Relaxed crystal structures

ScZr4Te8 (R-3m), relaxed in r2SCAN+rVV10:
{"group": "R-3m", "cell": {"a": 7.981, "c": 20.669}, "sites": [["Sc", "3a", 0, 0, 0], ["Zr", "3b", 0, 0, 0.5], ["Zr", "9d", 0.5, 0, 0.5], ["Te", "6c", 0, 0, 0.2518], ["Te", "18h", 0.1631, 0.8369, 0.587]]}

Zr5Te8 (R-3m), relaxed in r2SCAN+rVV10:
{"group": "R-3m", "cell": {"a": 8.01, "c": 20.359}, "sites": [["Zr", "3a", 0, 0, 0], ["Zr", "3b", 0, 0, 0.5], ["Zr", "9d", 0.5, 0, 0.5], ["Te", "6c", 0, 0, 0.2525], ["Te", "18h", 0.1619, 0.8381, 0.5879]]}

Sc2Zr (C2/m), relaxed in r2SCAN+rVV10:
{"group": "C2/m", "cell": {"a": 11.86, "b": 3.279, "c": 7.62, "beta": 103.46}, "sites": [["Sc", "4i", 0.1341, 0, 0.0297], ["Sc", "4i", 0.1924, 0, 0.6379], ["Zr", "4i", 0.4782, 0, 0.6922]]}

ScZr3 (P63/mmc), relaxed in r2SCAN+rVV10:
{"group": "P6_3/mmc", "cell": {"a": 6.498, "c": 5.104}, "sites": [["Sc", "2c", "1/3", "2/3", 0.25], ["Zr", "6h", 0.8326, 0.6652, 0.25]]}

ScZr (P-6m2), relaxed in r2SCAN+rVV10:
{"group": "P-6m2", "cell": {"a": 3.264, "c": 5.143}, "sites": [["Sc", "1a", 0, 0, 0], ["Zr", "1d", "1/3", "2/3", 0.5]]}

Zr2Te3 (C2/m), relaxed in r2SCAN+rVV10:
{"group": "C2/m", "cell": {"a": 6.949, "b": 12.017, "c": 7.129, "beta": 109.08}, "sites": [["Zr", "2b", 0, 0.5, 0], ["Zr", "2c", 0, 0, 0.5], ["Zr", "4h", 0, 0.6662, 0.5], ["Te", "4i", 0.2345, 0, 0.2377], ["Te", "8j", 0.2506, 0.3277, 0.2351]]}
